Relaxed structures from a DFT study of the reaction Si-O + HF → Si-F + H-O of one molecule with one Si-O bond in amorphous SiOCN with 11% H (modelled as Si40O40N18C10H14)

They can include metastable forms, forms that only their symmetry keeps from distorting, and reference structures, such as a clean host or a free molecule. Many lattices were held, and may come from another functional. Learned potentials proposed many of the starting structures, and made any amorphous part.

A cell of the film with the gas or its products, at a minimum along the reaction's path (10 C, 1 F, 15 H, 18 N, 40 O and 40 Si atoms), relaxed in r2SCAN+rVV10:
124
Lattice="11.2097 -0.1051 0.1623 -0.1026 11.5566 -0.0833 0.1609 -0.0828 11.475" pbc="T T T"
O 3.992 5.906 0.027
H 6.247 1.709 0.145
Si 4.402 4.329 0.194
Si 5.119 7.032 0.197
C 6.155 0.63 0.357
O -0.002 1.18 0.353
O 10.263 8.994 0.487
Si 0.529 9.778 0.469
Si 8.171 7.177 0.615
N 1.835 8.667 0.624
Si 3.444 9.252 0.569
C 6.649 6.133 0.76
Si 7.931 0.265 0.952
Si 4.358 0.501 0.978
H 0.359 3.621 0.999
O 4.494 8.161 1.166
O 8.815 1.625 1.296
H 1.653 8.022 1.395
O 3.816 10.585 1.43
Si 10.401 1.62 1.782
N 0.075 3.173 1.867
N 4.821 4.223 1.95
O 0.529 10.388 2.008
O 8.816 7.174 2.067
O 4.138 1.628 2.16
O 7.841 10.893 2.212
Si 6.134 5.331 2.339
N 7.613 4.611 2.871
O 10.191 5.207 3.037
Si 4.483 2.93 3.113
Si 8.776 5.904 3.067
N 10.485 0.696 3.214
Si 11.184 4.004 3.415
O 5.825 6.463 3.525
O 6.971 8.857 3.524
Si 10.92 10.681 3.51
Si 7.974 10.121 3.627
O 8.366 2.024 3.944
O 5.912 2.807 3.921
O 1.153 5.01 3.887
H 0.888 7.904 3.948
N 9.619 9.576 3.911
Si 7.436 3.352 4.037
H 2.219 2.678 4.237
Si 6.788 7.497 4.386
Si 9.841 1.607 4.489
C 3.227 2.91 4.596
O 10.716 2.973 4.59
C 8.519 6.809 4.59
O 0.608 10.937 4.756
C 0.372 7.641 4.883
O 7.472 10.989 4.937
H 3.566 1.957 5.047
Si 9.772 8.163 4.96
H 3.641 6.9 5.202
Si 0.707 5.826 5.276
N 7.93 4.012 5.531
H 0.854 8.271 5.647
F 4.518 4.951 5.756
Si 8.765 5.505 5.809
O 6.115 7.928 5.786
N 9.82 0.629 5.889
O 3.557 7.485 5.965
Si 3.165 4.139 6.07
Si 0.106 -0.002 6.245
N 10.445 5.2 6.222
O 1.965 5.266 6.177
Si 8.233 0.172 6.322
O 9.245 8.601 6.458
O 7.413 1.546 6.672
Si 4.919 7.643 6.84
O 0.836 1.296 6.889
Si 7.754 3.121 6.983
O 7.968 6.071 7.075
O 0.072 10.428 7.347
O 8.304 10.769 7.536
O 3.276 3.543 7.592
O 5.395 6.373 7.746
H 1.86 7.835 7.651
H 3.444 -0.076 7.816
Si 10.492 4.447 7.767
O 4.572 8.849 7.849
Si 8.685 9.204 7.849
N 9.176 3.36 7.94
N 6.519 3.87 7.94
O 0.554 3.639 8.031
Si 6.778 5.582 8.055
Si 0.584 2.039 8.336
O 7.24 8.694 8.454
C 1.824 8.369 8.608
N 3.135 10.983 8.586
Si 0.366 9.526 8.743
O 10.522 5.684 8.847
Si 3.406 9.34 8.859
O 4.758 2.05 9.079
Si 3.29 2.814 9.071
N 1.989 1.704 9.208
C 9.853 8.648 9.212
Si 6.131 2.871 9.289
O 7.481 1.92 9.447
H 1.695 7.608 9.393
N 10.383 1.51 9.493
Si 8.99 2.594 9.502
C 7.662 6.162 9.542
Si 9.486 6.692 9.564
Si 7.01 7.848 9.812
Si 2.435 0.216 9.955
O 5.476 7.671 10.231
C 0.759 10.7 10.244
O 3.773 9.479 10.46
Si 10.665 0.286 10.706
N 5.969 3.881 10.67
H 6.29 0.095 10.826
C 3.087 3.582 10.791
N 8.773 3.765 10.781
H 2.392 4.431 10.771
Si 7.381 4.869 10.864
Si 9.284 9.368 10.861
H 9.623 4.23 11.101
N 9.057 11.061 11.073
O 3.406 0.643 11.236
O 9.605 6.459 11.206
N 7.85 8.504 11.224
H 2.578 2.76 11.295

A cell of the film after the reaction (10 C, 1 F, 15 H, 18 N, 40 O and 40 Si atoms), relaxed in r2SCAN+rVV10:
124
Lattice="11.2097 -0.1051 0.1623 -0.1026 11.5566 -0.0833 0.1609 -0.0828 11.475" pbc="T T T"
O 3.994 5.907 0.03
H 6.245 1.707 0.143
Si 4.402 4.33 0.195
Si 5.12 7.034 0.198
C 6.152 0.628 0.354
O -0.006 1.182 0.353
O 10.262 8.995 0.487
Si 0.529 9.778 0.468
Si 8.176 7.175 0.615
N 1.834 8.666 0.624
Si 3.442 9.251 0.569
C 6.651 6.134 0.762
Si 7.927 0.264 0.949
Si 4.355 0.501 0.976
H 0.338 3.631 1.002
O 4.495 8.162 1.167
O 8.809 1.625 1.294
H 1.651 8.022 1.395
O 3.812 10.585 1.429
Si 10.394 1.62 1.782
N 0.062 3.177 1.869
N 4.821 4.223 1.952
O 0.529 10.386 2.008
O 8.831 7.164 2.064
O 4.138 1.627 2.158
O 7.839 10.893 2.209
Si 6.132 5.333 2.34
N 7.61 4.612 2.871
Si 4.486 2.928 3.113
O 10.183 5.196 3.078
Si 8.773 5.903 3.073
N 10.483 0.694 3.213
Si 11.189 3.996 3.426
O 5.822 6.465 3.525
O 6.969 8.858 3.52
Si 10.919 10.68 3.509
Si 7.972 10.122 3.624
O 8.379 2.033 3.943
O 5.916 2.8 3.917
O 1.161 5.007 3.884
H 0.882 7.902 3.939
N 9.616 9.576 3.909
Si 7.438 3.353 4.036
H 2.223 2.672 4.238
Si 6.783 7.5 4.386
Si 9.848 1.605 4.492
C 3.231 2.907 4.597
O 10.741 2.959 4.603
C 8.513 6.813 4.592
O 0.607 10.935 4.755
C 0.37 7.64 4.878
O 7.471 10.992 4.933
H 3.571 1.955 5.05
Si 9.769 8.164 4.959
H 3.635 6.887 5.212
Si 0.708 5.825 5.272
N 7.928 4.015 5.53
H 0.855 8.271 5.638
F 4.52 4.948 5.757
Si 8.764 5.507 5.807
O 6.111 7.936 5.785
N 9.819 0.625 5.89
O 3.555 7.482 5.968
Si 3.165 4.138 6.07
Si 0.106 -0.004 6.245
N 10.445 5.199 6.218
O 1.965 5.265 6.174
Si 8.231 0.171 6.32
O 9.244 8.603 6.457
O 7.412 1.547 6.669
Si 4.918 7.645 6.84
O 0.836 1.295 6.889
Si 7.753 3.122 6.982
O 7.973 6.071 7.077
O 0.07 10.426 7.346
O 8.298 10.769 7.534
O 3.276 3.545 7.593
O 5.397 6.376 7.744
H 1.859 7.835 7.652
H 3.503 -0.065 7.839
Si 10.492 4.447 7.764
O 4.571 8.852 7.85
Si 8.683 9.205 7.849
N 9.176 3.359 7.937
N 6.519 3.871 7.941
O 0.553 3.639 8.028
Si 6.78 5.583 8.055
Si 0.584 2.039 8.334
O 7.24 8.694 8.456
C 1.821 8.368 8.61
N 3.126 10.981 8.582
Si 0.366 9.527 8.743
O 10.522 5.684 8.843
Si 3.404 9.339 8.86
O 4.758 2.051 9.079
Si 3.29 2.817 9.072
N 1.989 1.707 9.208
C 9.852 8.648 9.211
Si 6.132 2.872 9.289
O 7.481 1.92 9.446
H 1.692 7.608 9.394
N 10.383 1.509 9.49
Si 8.99 2.595 9.5
C 7.662 6.163 9.542
Si 9.486 6.693 9.561
Si 7.01 7.847 9.814
Si 2.434 0.218 9.953
O 5.477 7.671 10.232
C 0.759 10.702 10.243
O 3.773 9.475 10.459
Si 10.664 0.287 10.705
N 5.97 3.881 10.671
H 6.286 0.094 10.822
C 3.087 3.584 10.792
N 8.774 3.766 10.779
H 2.394 4.434 10.772
Si 7.382 4.87 10.864
Si 9.284 9.369 10.86
H 9.624 4.236 11.091
N 9.056 11.061 11.07
O 3.405 0.644 11.234
O 9.608 6.458 11.202
N 7.852 8.503 11.226
H 2.576 2.762 11.296

A cell of the film with the gas or its products, at a minimum along the reaction's path (10 C, 1 F, 15 H, 18 N, 40 O and 40 Si atoms), relaxed in r2SCAN+rVV10:
124
Lattice="11.6475 0.0188 0.1176 0.0186 11.5256 -0.0268 0.1177 -0.0266 11.4698" pbc="T T T"
H 6.203 3.135 0.345
O 0.107 4.155 0.294
N 4.048 5.822 0.349
Si 7.399 5.081 0.382
Si 5.199 7.12 0.574
C 9.27 5.138 0.706
O 11.556 6.954 0.706
Si 8.012 7.84 0.731
O 7.407 9.334 0.697
O 0.048 0.805 0.849
Si 10.304 3.594 0.907
Si 8.072 10.821 0.909
N 6.809 6.605 0.981
H 3.646 8.907 0.967
N 6.562 3.717 1.112
Si 11.195 10.819 1.233
C 4.373 8.407 1.615
Si 3.369 5.161 1.802
O 1.758 5.3 1.771
N 9.597 10.51 1.79
H 5.081 9.183 1.914
O 7.16 0.098 2.025
Si 0.674 6.519 2.007
O 3.977 3.681 2.097
N 9.014 7.686 2.098
O 0.647 10.271 2.148
Si 9.346 6.018 2.359
Si 5.55 3.372 2.48
H 11.303 2.242 2.704
C 10.558 3.046 2.73
N 1.648 7.793 2.78
Si 9.475 9.145 2.87
O 5.628 1.851 3.042
O 3.822 6.115 3.034
Si 3.407 7.705 3.017
H 9.631 2.586 3.109
O 8.23 5.19 3.226
C 10.927 6.018 3.24
Si 0.798 9.197 3.331
Si 6.362 0.424 3.405
O 5.323 10.702 3.624
O 5.861 4.383 3.758
N 10.835 8.81 3.864
O 8.221 9.353 3.891
Si 11.058 4.362 4.023
Si 7.003 5.429 4.247
O 6.646 7.025 4.25
H 1.753 3.858 4.508
N 3.856 8.375 4.524
O 1.539 9.986 4.526
Si 10.629 7.266 4.606
H 8.45 0.378 4.682
N 0.893 4.322 4.789
H 4.497 3.986 4.854
Si 7.671 8.173 4.885
Si 4.905 9.727 4.875
C 7.409 0.591 4.963
H 7.385 1.639 5.299
F 3.791 3.506 5.266
O 9.998 4.49 5.296
N 9.066 7.148 5.389
O 0.129 6.924 5.572
O 7.466 5.03 5.768
O 2.592 6.175 5.802
Si 1.076 5.625 5.894
C 6.531 9.268 5.892
Si 3.315 7.597 6.011
Si 2.201 10.217 5.967
N 3.887 10.618 5.954
Si 9.008 5.492 6.114
Si 7.037 11.07 6.452
O 1.349 11.413 6.718
O 4.7 7.251 6.75
N 2.304 8.712 6.882
O 5.743 0.248 7.294
Si 5.91 8.209 7.256
H 3.578 2.067 7.359
O 0.646 5.264 7.412
Si 4.51 10.765 7.566
O 8.156 11.095 7.622
N 9.505 5.284 7.744
H 2.219 3.081 7.851
C 2.791 2.183 8.118
O 6.827 7.093 8.069
Si 1.77 0.61 8.183
N 5.271 9.369 8.312
H 8.897 5.772 8.406
Si 11.038 5.021 8.52
Si 2.278 9.158 8.543
C 3.058 10.889 8.707
O 9.483 1.466 8.845
O 0.723 9.272 8.945
O 4.643 5.796 9.049
Si 8.833 11.489 9.038
O 9.957 10.323 9.148
N 11.524 3.523 9.291
Si 6.155 6.369 9.386
C 0.402 0.621 9.519
H 7.27 4.333 9.563
O 3.157 8.265 9.601
Si 10.729 2.046 9.716
O 11.015 6.068 9.778
Si 4.717 8.816 9.814
Si 11.439 10.412 9.753
Si 3.472 2.368 9.853
O 2.178 4.993 10.048
N 7.134 5.168 10.136
O 4.395 3.62 10.226
O 4.425 1.133 10.336
Si 3.802 5.134 10.273
Si 1.088 3.835 10.436
Si 3.687 11.229 10.393
N 5.724 7.647 10.455
H 6.885 11.27 10.557
C 7.905 0.096 10.719
O 4.717 10.086 10.846
H 7.817 1.175 10.906
N 2.038 2.458 10.859
O 9.198 7.553 10.966
Si 1.275 0.948 11.129
O 10.079 2.391 11.234
Si 10.394 6.428 11.229
O 11.417 9.987 11.312
O 2.457 11.373 11.44

A cell of the film with the gas or its products, at a minimum along the reaction's path (10 C, 1 F, 15 H, 18 N, 40 O and 40 Si atoms), relaxed in r2SCAN+rVV10:
124
Lattice="11.6475 0.0188 0.1176 0.0186 11.5256 -0.0268 0.1177 -0.0266 11.4698" pbc="T T T"
O 2.341 11.387 0.005
H 6.55 2.975 0.343
O 0.136 4.124 0.333
Si 7.487 5.047 0.374
N 4.037 5.768 0.467
Si 5.205 7.023 0.622
C 9.334 5.162 0.707
O 11.566 6.999 0.716
Si 8.011 7.814 0.741
O 7.405 9.308 0.703
O 0.05 0.808 0.878
Si 10.317 3.594 0.929
Si 8.073 10.791 0.925
N 6.84 6.545 0.999
H 3.78 8.917 1
N 6.872 3.584 1.105
Si 11.197 10.824 1.266
O 4.289 3.556 1.676
O 1.792 5.382 1.699
C 4.439 8.354 1.666
N 9.599 10.502 1.809
Si 3.328 4.872 1.945
Si 0.688 6.531 1.999
H 5.187 9.073 2.012
O 7.162 0.038 2.055
N 9.022 7.687 2.108
O 0.644 10.289 2.196
Si 5.725 3.311 2.385
Si 9.381 6.026 2.362
H 11.297 2.257 2.743
C 10.54 3.05 2.755
N 1.651 7.812 2.801
Si 9.466 9.141 2.888
Si 3.382 7.773 3.024
O 5.745 1.843 3.087
H 9.612 2.579 3.117
O 3.852 6.107 3.122
O 8.287 5.197 3.243
C 10.953 6.026 3.259
Si 6.404 0.39 3.446
F 2.873 4.023 3.372
Si 0.782 9.207 3.369
O 5.897 4.414 3.604
O 5.324 10.698 3.674
N 10.824 8.812 3.892
O 8.206 9.341 3.906
H 3.701 5.703 4.006
Si 11.012 4.363 4.062
Si 7.012 5.413 4.206
O 6.641 7.013 4.226
H 1.649 3.985 4.418
Si 10.617 7.265 4.63
N 3.848 8.364 4.551
O 1.535 9.971 4.57
H 8.485 0.305 4.745
N 0.796 4.277 4.901
Si 7.657 8.153 4.892
Si 4.907 9.717 4.917
C 7.443 0.534 5.011
H 7.432 1.585 5.339
O 9.935 4.488 5.309
N 9.05 7.146 5.408
O 0.115 6.944 5.608
O 2.575 6.159 5.718
O 7.429 5.033 5.753
Si 1.032 5.624 5.921
C 6.519 9.229 5.924
Si 3.288 7.588 6.038
Si 2.19 10.199 6.013
N 3.878 10.586 6
Si 8.967 5.491 6.134
Si 7.043 11.026 6.496
O 4.669 7.211 6.768
O 1.342 11.393 6.759
N 2.284 8.681 6.921
O 5.744 0.203 7.332
Si 5.889 8.163 7.285
H 3.594 2.025 7.393
O 0.667 5.312 7.462
Si 4.509 10.726 7.611
O 8.157 11.057 7.669
N 9.502 5.289 7.76
H 2.235 3.056 7.88
C 2.805 2.157 8.147
O 6.804 7.053 8.096
Si 1.773 0.592 8.221
N 5.256 9.319 8.349
H 8.903 5.776 8.433
Si 11.042 5.03 8.543
Si 2.272 9.131 8.589
C 3.053 10.86 8.743
O 9.49 1.452 8.869
O 0.716 9.256 8.98
O 4.634 5.781 9.125
Si 8.838 11.476 9.075
O 9.961 10.312 9.197
N 11.531 3.528 9.312
Si 6.154 6.336 9.431
C 0.406 0.615 9.55
H 7.291 4.312 9.562
O 3.147 8.235 9.645
Si 10.734 2.046 9.737
O 11.031 6.086 9.79
Si 11.445 10.405 9.792
Si 3.492 2.351 9.884
Si 4.712 8.771 9.863
O 2.193 4.981 10.092
N 7.17 5.144 10.142
O 4.414 3.603 10.231
O 4.434 1.101 10.357
Si 3.815 5.112 10.374
Si 3.686 11.205 10.428
Si 1.104 3.827 10.463
N 5.723 7.607 10.513
H 6.88 11.305 10.59
C 7.912 0.093 10.752
N 2.053 2.444 10.88
O 4.707 10.052 10.882
H 7.867 1.171 10.954
O 9.201 7.557 10.973
Si 1.282 0.943 11.16
Si 10.416 6.455 11.238
O 10.082 2.395 11.251
O 11.44 9.985 11.351

A cell of the film after the reaction (10 C, 1 F, 15 H, 18 N, 40 O and 40 Si atoms), relaxed in r2SCAN+rVV10:
124
Lattice="11.6475 0.0188 0.1176 0.0186 11.5256 -0.0268 0.1177 -0.0266 11.4698" pbc="T T T"
O 2.32 11.387 0.029
O 0.192 4.223 0.281
N 4.112 5.596 0.346
Si 7.483 5.035 0.404
Si 5.174 6.92 0.599
C 9.336 5.188 0.706
O 11.423 7.19 0.675
Si 7.944 7.823 0.775
O 7.341 9.324 0.767
O 0.031 0.858 0.868
H 7.224 2.745 0.875
Si 10.39 3.665 0.91
Si 8.029 10.806 0.947
N 6.811 6.515 1.038
H 3.671 8.731 0.997
N 6.879 3.629 1.25
O 1.897 5.92 1.329
Si 11.171 10.88 1.283
Si 3.128 4.877 1.725
C 4.36 8.197 1.661
N 9.567 10.531 1.807
Si 0.645 6.736 1.899
O 4.229 3.668 2.017
H 5.094 8.946 1.978
O 7.139 0.107 2.064
N 8.983 7.711 2.124
F 1.979 3.811 2.281
O 0.604 10.403 2.251
Si 9.394 6.057 2.358
Si 5.714 3.384 2.505
H 11.359 2.31 2.718
C 10.612 3.111 2.725
N 1.601 7.921 2.833
Si 9.452 9.169 2.891
H 9.672 2.666 3.088
O 3.564 5.917 3.129
Si 3.305 7.672 3.052
O 5.782 1.907 3.192
C 10.998 6.088 3.2
O 8.33 5.225 3.278
Si 0.767 9.303 3.404
Si 6.405 0.415 3.486
H 4.347 5.573 3.629
O 5.867 4.55 3.703
O 5.336 10.703 3.693
N 10.813 8.864 3.896
O 8.21 9.38 3.927
Si 11.124 4.427 3.995
H 1.782 4.045 4.341
Si 7.079 5.465 4.257
O 6.685 7.051 4.279
N 3.866 8.303 4.548
Si 10.665 7.299 4.608
O 1.552 10.027 4.597
H 8.493 0.293 4.774
N 0.931 4.345 4.809
Si 7.704 8.191 4.932
Si 4.918 9.688 4.918
C 7.457 0.545 5.04
O 10.086 4.572 5.289
H 7.464 1.597 5.362
N 9.108 7.172 5.415
O 0.182 6.97 5.565
O 7.521 5.031 5.772
Si 1.08 5.644 5.917
O 2.626 6.136 5.855
C 6.544 9.249 5.952
Si 2.205 10.185 6.044
N 3.898 10.546 6.022
Si 9.056 5.508 6.126
Si 3.327 7.572 6.072
Si 7.044 11.042 6.52
O 4.722 7.244 6.795
O 1.336 11.364 6.786
N 2.291 8.666 6.935
Si 5.937 8.188 7.32
O 5.738 0.208 7.356
H 3.593 1.952 7.366
O 0.627 5.298 7.425
Si 4.519 10.709 7.64
O 8.162 11.066 7.69
N 9.509 5.241 7.755
H 2.255 3.012 7.86
C 2.81 2.102 8.122
O 6.871 7.084 8.119
Si 1.769 0.562 8.237
H 8.832 5.607 8.43
N 5.288 9.326 8.397
Si 11.035 5.032 8.543
Si 2.267 9.104 8.602
C 3.05 10.828 8.766
O 9.484 1.455 8.908
O 4.717 5.744 9.031
O 0.716 9.248 9.016
Si 8.837 11.476 9.099
O 9.961 10.314 9.232
N 11.546 3.532 9.298
Si 6.205 6.327 9.421
C 0.408 0.619 9.561
O 3.154 8.19 9.632
Si 10.744 2.06 9.745
H 7.132 4.224 9.659
Si 3.509 2.293 9.846
O 10.991 6.109 9.777
Si 11.45 10.408 9.821
Si 4.709 8.739 9.884
O 2.256 4.937 9.961
O 4.473 3.531 10.093
Si 3.881 5.037 10.236
N 7.177 5.113 10.162
O 4.429 1.049 10.371
Si 1.141 3.837 10.414
N 5.72 7.564 10.52
Si 3.666 11.163 10.46
H 6.859 11.241 10.565
C 7.872 0.075 10.755
H 7.761 1.155 10.92
N 2.078 2.45 10.857
O 4.66 9.994 10.935
O 9.083 7.57 10.961
Si 1.285 0.961 11.168
Si 10.343 6.515 11.204
O 10.109 2.453 11.258
O 11.447 10.016 11.387

A cell of the film with the gas or its products, at a minimum along the reaction's path (10 C, 1 F, 15 H, 18 N, 40 O and 40 Si atoms), relaxed in r2SCAN+rVV10:
124
Lattice="11.8071 -0.0246 -0.1788 -0.0242 11.4162 0.0065 -0.1796 0.0069 11.4107" pbc="T T T"
Si 10.073 10.137 -0.143
C 0.763 0.803 0.01
C 2.269 3.493 -0.001
Si 7.734 4.78 0.31
C 3.358 6.589 0.305
Si 9.047 7.566 0.251
Si 10.797 3.958 0.412
H 3.87 10.604 0.498
N 1.572 9.36 0.6
C 4.314 9.616 0.595
O 4.035 1.301 0.725
Si 1.322 2.331 1.044
N 6.138 5.112 1.022
Si 2.991 8.429 1.084
C 9.22 4.336 1.346
Si 2.672 5.127 1.275
H 5.168 9.666 1.281
Si 0.719 10.675 1.336
N 10.876 10.03 1.373
O -0.021 3.117 1.647
H 9.077 3.388 1.883
N 9.215 7.705 1.944
H 9.336 5.124 2.103
Si 3.891 1.67 2.293
O 3.884 4.77 2.33
H 0.351 5.465 2.306
O 2.329 2.23 2.354
Si 5.423 4.263 2.38
O 5.171 2.634 2.518
H 8.373 7.834 2.502
Si 10.494 8.749 2.466
C 1.395 5.561 2.599
O 2.749 8.107 2.657
O 1.301 11.107 2.801
O 0.06 7.969 2.873
H 11.604 3.302 3.012
O 3.826 0.449 3.349
Si 1.474 7.287 3.257
H 1.57 4.834 3.401
H 8.339 1.724 3.599
N 6.389 4.452 3.755
F 11.429 3.498 3.939
O 9.921 9.276 3.894
Si 2.374 0.051 4.042
H 9.258 3.19 3.958
H 6.717 5.394 3.962
C 8.582 2.447 4.394
H 1.764 2.32 4.551
O 10.394 0.281 4.849
Si 7.059 3.364 4.936
O 1.606 7.554 4.863
O 2.587 10.073 4.855
C 1.736 1.407 5.158
Si 10.464 10.111 5.158
H 0.662 1.209 5.264
Si 9.566 1.478 5.62
Si 1.622 9.011 5.594
O 6.007 2.336 5.652
H 8.892 7.581 5.708
O 0.154 9.676 5.652
O 7.539 4.419 6.044
H 0.735 6.263 6.062
N 8.111 7.102 6.148
O 9.52 9.759 6.429
O 10.679 2.258 6.527
O 8.515 0.721 6.621
O 9.988 5.072 6.581
Si 2.35 1.95 6.843
Si 8.439 5.514 6.757
N 0.781 5.716 6.913
N 6.844 9.773 6.897
O 3.907 1.577 7.019
O 2.391 3.576 7.009
Si 5.461 1.972 7.138
O 5.617 7.352 7.09
Si 7.072 8.068 7.12
O 2.09 8.717 7.089
O 3.606 5.899 7.214
Si 8.345 10.625 7.162
Si 2.234 5.099 7.531
Si 11.233 5.181 7.61
O 4.085 10.297 7.713
O 6.091 0.652 7.84
Si 11.518 2.147 7.914
Si 5.664 10.514 8.001
N 1.227 1.341 8.067
O 5.844 3.207 8.112
Si 4.626 6.703 8.209
O 8.016 5.378 8.315
Si 2.898 9.356 8.321
N -0.02 3.77 8.685
O 10.7 6.255 8.737
N 7.609 7.919 8.772
O 8.507 10.515 8.777
O 10.681 1.182 8.92
C 3.719 7.999 9.243
N 2.116 5.318 9.258
Si 7.343 6.373 9.405
N 1.795 10.228 9.354
C 5.551 5.728 9.533
Si 1.657 0.52 9.579
Si 5.87 3.912 9.558
Si 7.649 9.4 9.625
N 5.985 9.919 9.609
O 3.107 1.24 9.786
Si 2.461 6.839 10.026
Si 1.014 4.268 10.068
N 0.907 7.592 10.058
O 11.076 9.812 10.147
Si 11.335 6.585 10.192
Si 0.797 9.255 10.4
Si 10.661 1.258 10.538
O 4.752 3.175 10.463
O 7.243 3.75 10.475
Si 4.894 8.904 10.491
O 10.197 2.781 10.81
Si 3.488 2.336 10.911
N 8.03 6.27 10.973
O 9.5 0.283 11.085
N -0.152 5.092 11.123
N 8.5 9.161 11.077
O 10.429 7.397 11.23
Si 5.064 6.224 11.332
O 5.748 7.735 11.311

A cell of the film after the reaction (10 C, 1 F, 15 H, 18 N, 40 O and 40 Si atoms), relaxed in r2SCAN+rVV10:
124
Lattice="11.8071 -0.0246 -0.1788 -0.0242 11.4162 0.0065 -0.1796 0.0069 11.4107" pbc="T T T"
O 5.93 7.709 -0.08
Si 10.072 10.147 -0.092
C 2.231 3.484 0.029
C 0.81 0.749 0.076
Si 7.679 4.674 0.225
C 3.347 6.579 0.342
Si 9.036 7.544 0.276
H 3.874 10.59 0.534
Si 10.728 4.122 0.635
N 1.58 9.329 0.633
C 4.322 9.604 0.631
O 4.052 1.324 0.722
N 6.121 5.059 0.965
Si 1.365 2.271 1.061
H 8.704 2.72 1.086
Si 3 8.412 1.118
C 8.936 3.789 1.183
Si 2.684 5.106 1.318
H 5.175 9.654 1.32
N 10.89 10.005 1.419
Si 0.735 10.637 1.376
F 10.75 5.315 1.797
O 0.028 3.07 1.869
N 9.194 7.717 1.964
H 8.868 4.091 2.229
Si 3.939 1.657 2.302
Si 5.476 4.214 2.349
O 3.934 4.683 2.296
O 2.372 2.219 2.378
O 5.249 2.58 2.525
H 8.355 7.869 2.517
Si 10.514 8.694 2.486
H 0.326 3.475 2.705
O 2.769 8.123 2.701
H 0.516 5.301 2.756
C 1.577 5.516 2.813
O 1.319 11.09 2.837
O 0.081 7.893 2.85
Si 1.506 7.29 3.311
O 3.845 0.448 3.371
H 8.457 1.814 3.571
H 2.042 4.939 3.623
N 6.421 4.44 3.733
H 6.73 5.389 3.935
O 9.987 9.209 3.943
Si 2.388 0.068 4.065
H 9.326 3.265 4.051
C 8.645 2.486 4.421
H 1.756 2.352 4.562
O 10.355 0.267 4.848
Si 7.081 3.369 4.931
O 1.584 7.616 4.908
O 2.611 10.118 4.918
H 0.63 1.213 5.245
C 1.701 1.434 5.16
Si 10.47 10.103 5.187
O 6.04 2.309 5.622
Si 1.63 9.063 5.645
Si 9.56 1.461 5.652
H 8.83 7.598 5.656
O 0.177 9.755 5.717
O 7.532 4.432 6.043
H 0.785 6.378 6.171
N 8.09 7.123 6.165
O 10.691 2.229 6.549
O 9.518 9.765 6.457
O 9.98 5.086 6.581
O 8.504 0.725 6.654
Si 8.43 5.534 6.755
O 3.887 1.53 6.929
Si 2.329 1.943 6.861
N 0.783 5.674 6.901
N 6.84 9.792 6.936
Si 5.429 1.963 7.091
O 2.413 3.561 7.069
O 5.591 7.393 7.108
O 2.091 8.727 7.131
O 3.579 5.918 7.246
Si 7.058 8.083 7.151
Si 8.345 10.627 7.198
Si 2.227 5.088 7.581
Si 11.226 5.19 7.618
O 4.082 10.306 7.76
O 6.063 0.681 7.862
Si 11.508 2.152 7.958
O 5.712 3.252 8.022
Si 5.66 10.534 8.041
N 1.212 1.33 8.094
Si 4.606 6.734 8.225
O 8.005 5.397 8.307
Si 2.898 9.361 8.368
N -0.034 3.782 8.685
O 10.708 6.266 8.744
N 7.602 7.925 8.803
O 8.509 10.526 8.813
O 10.673 1.23 9.005
N 2.097 5.306 9.303
C 3.708 8.004 9.285
Si 7.343 6.369 9.424
N 1.793 10.23 9.393
Si 5.791 3.939 9.473
C 5.533 5.754 9.522
Si 1.664 0.511 9.605
N 5.986 9.929 9.644
Si 7.651 9.406 9.659
O 3.107 1.245 9.79
Si 0.951 4.271 10.111
Si 2.442 6.833 10.06
N 0.9 7.603 10.063
Si 11.331 6.593 10.215
O 11.082 9.843 10.192
O 7.183 3.735 10.316
O 4.687 3.222 10.413
Si 0.792 9.254 10.434
Si 4.899 8.899 10.523
Si 10.738 1.275 10.629
Si 3.469 2.353 10.911
O 10.595 2.828 10.978
N 8.048 6.212 10.991
N 8.493 9.169 11.114
O 9.545 0.322 11.167
N -0.153 5.123 11.158
O 10.407 7.436 11.21
Si 5.05 6.208 11.331
